Relaxed structures from a DFT study of Sn on Hf's site next to interstitial N in HfO2 (P21/c)

They can include metastable forms, forms that only their symmetry keeps from distorting, and reference structures, such as a clean host or a free molecule. Many lattices were held, and may come from another functional. Learned potentials proposed many of the starting structures, and made any amorphous part.

A supercell with the defect (31 Hf, 1 N, 64 O and 1 Sn atoms, charge +2, net moment 1 μB), relaxed in r2SCAN:
97
Lattice="1.7293 0 -10.4475 9.3624 0 5.2101 -5.1136 -10.3633 0.0068" pbc="T T T"
O -1.305 -8.759 -9.668
Hf 0.389 -2.365 -9.347
Hf -2.645 -10.079 -8.923
O -0.774 -6.081 -8.641
O 4.135 -1.211 -8.599
N 3.491 -2.408 -8.335
O 1.049 -3.85 -7.968
O 1.012 -9.061 -7.942
O 1.539 -6.549 -7.738
O 1.456 -1.263 -7.708
O -1.731 -9.503 -7.094
O 3.285 -4.471 -6.926
Hf -0.025 -5.4 -6.739
Hf 5.087 -5.4 -6.747
Hf 5.114 -0.175 -6.675
Hf 2.193 -7.988 -6.289
Hf 2.223 -2.792 -6.343
Hf 7.317 -2.82 -6.306
O 3.935 -6.953 -6.07
O -1.192 -6.907 -6.021
O 3.903 -1.654 -5.977
O 0.617 -3.918 -5.351
O 5.733 -3.926 -5.351
O 0.614 -9.114 -5.313
O 5.687 -9.1 -5.328
O 1.116 -6.434 -5.114
O 6.223 -6.449 -5.127
O 6.243 -1.254 -5.13
O 1.099 -1.248 -5.111
O -2.157 -8.66 -4.436
O 2.902 -8.604 -4.392
O 8.06 -3.473 -4.43
O 2.918 -3.428 -4.411
Hf -0.464 -2.387 -4.158
Hf -0.447 -7.555 -4.125
Hf 4.621 -7.518 -4.142
Hf 4.652 -2.378 -4.131
Hf 1.757 -10.15 -3.682
Hf -3.352 -10.143 -3.707
Hf 6.87 -4.99 -3.717
Hf 1.738 -4.936 -3.713
O -1.611 -6.057 -3.397
O 3.473 -5.995 -3.427
O 3.46 -0.891 -3.385
O 8.584 -0.849 -3.449
O 0.172 -9.027 -2.712
O 5.264 -8.989 -2.724
O 0.162 -3.85 -2.746
O 5.315 -3.855 -2.733
O 0.692 -6.511 -2.492
O 5.789 -6.51 -2.516
O 0.67 -1.342 -2.511
O 5.79 -1.339 -2.524
O -2.617 -9.5 -1.814
O 2.465 -9.514 -1.78
O 7.626 -4.339 -1.824
O 2.476 -4.284 -1.736
Hf 4.223 -0.197 -1.553
Hf -0.863 -5.4 -1.507
Hf 4.215 -5.398 -1.541
Hf 9.311 -0.203 -1.503
Hf 6.486 -2.821 -1.153
Hf 1.324 -7.98 -1.09
Hf 6.454 -7.981 -1.097
Sn 1.33 -2.714 -1.145
O 8.176 -1.753 -0.851
O -2.081 -6.923 -0.809
O 3.064 -6.92 -0.834
O 3.077 -1.723 -0.702
O -0.24 -9.116 -0.101
O 4.873 -9.086 -0.113
O -0.062 -3.909 -0.092
O 4.879 -3.922 -0.125
O 0.21 -6.461 0.121
O 5.38 -6.425 0.091
O 0.258 -1.245 0.102
O 5.452 -1.226 0.068
O 2.058 -8.575 0.838
O 7.145 -3.441 0.797
Hf 4.106 -2.404 1.022
Hf -1.366 -7.6 1.072
Hf 3.813 -7.544 1.069
O 2.106 -3.292 1.148
Hf 0.924 -10.096 1.522
Hf 6.05 -5.006 1.538
Hf 0.826 -5.1 1.589
O 2.653 -5.956 1.736
O 7.743 -0.842 1.772
O 4.431 -9.036 2.495
O 4.489 -3.846 2.5
O 4.925 -6.53 2.703
O 4.876 -1.306 2.674
O 1.602 -9.519 3.435
O 6.775 -4.331 3.436
Hf 8.45 -0.211 3.674
Hf 5.561 -8.003 4.115
O 7.313 -1.745 4.394

A supercell with the defect (31 Hf, 1 N, 64 O and 1 Sn atoms, charge +2, net moment 1 μB), relaxed in HSE06:
97
Lattice="1.7293 0 -10.4475 9.3624 0 5.2101 -5.1136 -10.3633 0.0068" pbc="T T T"
O -1.297 -8.769 -9.683
Hf 0.387 -2.362 -9.347
Hf -2.642 -10.076 -8.927
O -0.784 -6.099 -8.621
O 4.12 -1.232 -8.586
N 3.482 -2.405 -8.333
O 1.057 -3.852 -7.978
O 1.025 -9.06 -7.945
O 1.532 -6.544 -7.73
O 1.448 -1.258 -7.703
O -1.719 -9.491 -7.111
O 3.289 -4.469 -6.932
Hf -0.029 -5.399 -6.739
Hf 5.083 -5.404 -6.747
Hf 5.113 -0.173 -6.671
Hf 2.199 -7.989 -6.288
Hf 2.231 -2.794 -6.348
Hf 7.325 -2.824 -6.307
O 3.928 -6.941 -6.053
O -1.204 -6.888 -6.001
O 3.896 -1.64 -5.965
O 0.629 -3.916 -5.361
O 5.746 -3.924 -5.361
O 0.624 -9.113 -5.32
O 5.7 -9.098 -5.335
O 1.105 -6.437 -5.106
O 6.212 -6.449 -5.12
O 6.234 -1.254 -5.126
O 1.087 -1.247 -5.102
O -2.145 -8.678 -4.456
O 8.077 -3.493 -4.453
O 2.913 -8.621 -4.409
O 2.929 -3.441 -4.427
Hf -0.467 -2.39 -4.16
Hf -0.45 -7.556 -4.123
Hf 4.619 -7.517 -4.141
Hf 4.648 -2.377 -4.133
Hf 1.762 -10.151 -3.68
Hf -3.345 -10.143 -3.709
Hf 6.876 -4.989 -3.718
Hf 1.743 -4.934 -3.717
O -1.622 -6.079 -3.376
O 3.464 -6.009 -3.412
O 3.451 -0.907 -3.368
O 8.57 -0.871 -3.429
O 0.17 -3.858 -2.76
O 0.181 -9.032 -2.717
O 5.276 -8.989 -2.733
O 5.327 -3.856 -2.743
O 0.683 -6.513 -2.485
O 5.779 -6.507 -2.509
O 0.663 -1.348 -2.5
O 5.78 -1.338 -2.518
O -2.604 -9.485 -1.831
O 2.479 -9.495 -1.798
O 2.485 -4.266 -1.753
O 7.64 -4.319 -1.845
Hf 4.218 -0.198 -1.553
Hf -0.862 -5.402 -1.508
Hf 4.211 -5.397 -1.543
Hf 9.308 -0.205 -1.502
Hf 6.492 -2.822 -1.155
Hf 1.329 -7.982 -1.089
Hf 6.461 -7.981 -1.098
Sn 1.333 -2.714 -1.15
O -2.091 -6.907 -0.79
O 3.054 -6.901 -0.816
O 8.164 -1.736 -0.832
O 3.065 -1.717 -0.689
O -0.229 -9.115 -0.107
O 4.886 -9.082 -0.122
O -0.037 -3.906 -0.104
O 4.885 -3.915 -0.133
O 0.199 -6.461 0.13
O 5.371 -6.425 0.097
O 0.246 -1.245 0.109
O 5.443 -1.229 0.073
O 2.072 -8.595 0.82
O 7.159 -3.463 0.774
Hf 4.105 -2.406 1.019
Hf -1.371 -7.6 1.071
Hf 3.812 -7.544 1.067
O 2.106 -3.287 1.178
Hf 0.929 -10.095 1.522
Hf 6.058 -5.008 1.539
Hf 0.827 -5.104 1.596
O 2.644 -5.975 1.753
O 7.732 -0.861 1.791
O 4.443 -9.042 2.487
O 4.506 -3.849 2.491
O 4.917 -6.531 2.709
O 4.861 -1.306 2.675
O 1.615 -9.502 3.418
O 6.791 -4.315 3.417
Hf 8.447 -0.213 3.673
Hf 5.567 -8.004 4.114
O 7.301 -1.727 4.413

A supercell with the defect (31 Hf, 1 N, 64 O and 1 Sn atoms, charge +2, net moment 1 μB), relaxed in PBEsol:
97
Lattice="1.7293 0 -10.4475 9.3624 0 5.2101 -5.1136 -10.3633 0.0068" pbc="T T T"
O -1.304 -8.757 -9.668
Hf 0.393 -2.361 -9.347
Hf -2.648 -10.076 -8.924
O -0.775 -6.078 -8.641
O 4.128 -1.217 -8.59
N 3.487 -2.411 -8.322
O 1.049 -3.85 -7.968
O 1.015 -9.058 -7.938
O 1.537 -6.551 -7.739
O 1.458 -1.262 -7.712
O -1.727 -9.502 -7.096
O 3.284 -4.479 -6.926
Hf -0.022 -5.402 -6.739
Hf 5.09 -5.406 -6.746
Hf 5.119 -0.177 -6.673
Hf 2.229 -2.796 -6.351
Hf 2.191 -7.993 -6.29
Hf 7.317 -2.825 -6.305
O 3.933 -6.953 -6.068
O -1.194 -6.906 -6.019
O 3.902 -1.65 -5.975
O 0.619 -3.917 -5.353
O 0.615 -9.114 -5.309
O 5.687 -9.099 -5.329
O 5.734 -3.927 -5.349
O 1.116 -6.434 -5.116
O 6.223 -6.448 -5.129
O 6.243 -1.254 -5.129
O 1.099 -1.245 -5.116
O -2.154 -8.66 -4.437
O 2.905 -8.606 -4.394
O 8.063 -3.473 -4.431
O 2.923 -3.429 -4.418
Hf -0.461 -2.383 -4.161
Hf -0.444 -7.549 -4.124
Hf 4.624 -7.514 -4.142
Hf 4.654 -2.373 -4.13
Hf -3.353 -10.138 -3.709
Hf 1.756 -10.146 -3.681
Hf 6.868 -4.984 -3.718
Hf 1.738 -4.931 -3.718
O -1.612 -6.056 -3.396
O 3.472 -5.996 -3.427
O 3.457 -0.893 -3.382
O 8.583 -0.85 -3.445
O 0.172 -9.027 -2.709
O 5.264 -8.988 -2.722
O 0.161 -3.851 -2.749
O 5.316 -3.854 -2.732
O 0.691 -6.513 -2.496
O 5.79 -6.512 -2.518
O 0.667 -1.34 -2.519
O 5.788 -1.34 -2.524
O -2.615 -9.502 -1.815
O 2.468 -9.513 -1.781
O 7.627 -4.34 -1.825
O 2.481 -4.289 -1.749
Hf 4.225 -0.201 -1.552
Hf -0.862 -5.406 -1.507
Hf 4.219 -5.404 -1.542
Hf 9.313 -0.207 -1.502
Hf 6.482 -2.826 -1.152
Sn 1.331 -2.719 -1.151
Hf 1.322 -7.984 -1.09
Hf 6.455 -7.986 -1.098
O 8.172 -1.753 -0.851
O -2.083 -6.923 -0.808
O 3.062 -6.92 -0.832
O 3.081 -1.726 -0.696
O -0.239 -9.117 -0.099
O 4.875 -9.085 -0.112
O -0.061 -3.914 -0.088
O 4.88 -3.925 -0.122
O 0.21 -6.463 0.119
O 5.38 -6.424 0.088
O 0.254 -1.24 0.1
O 5.452 -1.224 0.068
O 2.061 -8.575 0.835
O 7.146 -3.439 0.796
Hf 4.108 -2.402 1.027
Hf -1.366 -7.595 1.072
Hf 3.817 -7.539 1.068
O 2.104 -3.293 1.165
Hf 0.923 -10.091 1.521
Hf 6.048 -5.001 1.538
Hf 0.823 -5.102 1.591
O 2.653 -5.957 1.737
O 7.741 -0.842 1.773
O 4.432 -9.036 2.495
O 4.489 -3.847 2.504
O 4.925 -6.531 2.701
O 4.875 -1.305 2.676
O 1.606 -9.519 3.434
O 6.776 -4.332 3.434
Hf 8.451 -0.215 3.674
Hf 5.558 -8.009 4.114
O 7.31 -1.745 4.397

A supercell with the defect (31 Hf, 1 N, 64 O and 1 Sn atoms, charge +2, net moment 1 μB), relaxed in RPBE:
97
Lattice="1.7293 0 -10.4475 9.3624 0 5.2101 -5.1136 -10.3633 0.0068" pbc="T T T"
O -1.318 -8.742 -9.641
Hf 0.392 -2.367 -9.349
Hf -2.654 -10.082 -8.918
O -0.752 -6.046 -8.678
O 4.146 -1.203 -8.613
N 3.5 -2.411 -8.334
O 1.036 -3.849 -7.959
O 0.994 -9.06 -7.936
O 1.549 -6.561 -7.749
O 1.462 -1.27 -7.712
O -1.749 -9.526 -7.067
O 3.266 -4.494 -6.899
Hf 5.089 -5.397 -6.751
Hf -0.02 -5.4 -6.742
Hf 5.117 -0.177 -6.675
Hf 2.189 -7.99 -6.29
Hf 2.218 -2.791 -6.339
Hf 7.314 -2.817 -6.307
O 3.956 -6.985 -6.106
O -1.168 -6.943 -6.056
O 3.911 -1.669 -5.986
O 0.6 -9.117 -5.302
O 5.669 -9.103 -5.319
O 0.601 -3.921 -5.34
O 5.716 -3.928 -5.344
O 1.13 -6.429 -5.125
O 6.237 -6.445 -5.137
O 6.259 -1.251 -5.138
O 1.113 -1.244 -5.12
O -2.178 -8.625 -4.402
O 2.877 -8.567 -4.358
O 2.898 -3.401 -4.38
O 8.033 -3.434 -4.392
Hf -0.463 -2.384 -4.158
Hf -0.443 -7.551 -4.126
Hf 4.623 -7.518 -4.144
Hf 4.655 -2.378 -4.128
Hf -3.357 -10.141 -3.705
Hf 1.755 -10.149 -3.682
Hf 6.865 -4.989 -3.718
Hf 1.734 -4.937 -3.712
O 3.493 -5.965 -3.46
O 8.611 -0.807 -3.489
O -1.583 -6.012 -3.435
O 3.479 -0.861 -3.411
O 0.158 -9.019 -2.704
O 5.245 -8.987 -2.712
O 5.3 -3.854 -2.724
O 0.148 -3.841 -2.731
O 0.707 -6.512 -2.501
O 5.804 -6.518 -2.527
O 0.68 -1.34 -2.526
O 5.804 -1.345 -2.533
O -2.64 -9.533 -1.783
O 7.6 -4.38 -1.786
O 2.436 -9.553 -1.741
O 2.46 -4.321 -1.71
Hf 4.226 -0.194 -1.554
Hf -0.862 -5.397 -1.505
Hf 4.22 -5.402 -1.544
Hf 9.311 -0.201 -1.501
Hf 6.484 -2.824 -1.154
Hf 1.319 -7.979 -1.09
Hf 6.451 -7.981 -1.095
Sn 1.331 -2.72 -1.148
O 3.085 -6.956 -0.868
O 8.202 -1.792 -0.889
O -2.06 -6.954 -0.844
O 3.098 -1.743 -0.724
O -0.254 -9.119 -0.092
O 4.858 -9.09 -0.102
O -0.084 -3.91 -0.076
O 4.873 -3.935 -0.121
O 0.224 -6.456 0.11
O 5.394 -6.422 0.082
O 0.271 -1.239 0.092
O 5.468 -1.217 0.057
O 7.114 -3.393 0.839
O 2.03 -8.53 0.878
Hf 4.118 -2.403 1.018
Hf -1.364 -7.6 1.069
Hf 3.814 -7.541 1.07
O 2.111 -3.297 1.141
Hf 0.923 -10.092 1.523
Hf 6.046 -5.005 1.538
Hf 0.826 -5.101 1.586
O 2.675 -5.917 1.701
O 7.769 -0.8 1.735
O 4.414 -9.028 2.506
O 4.474 -3.841 2.51
O 4.938 -6.531 2.693
O 4.896 -1.305 2.669
O 1.576 -9.559 3.473
O 6.748 -4.368 3.475
Hf 8.453 -0.211 3.675
Hf 5.556 -8.004 4.116
O 7.339 -1.785 4.357
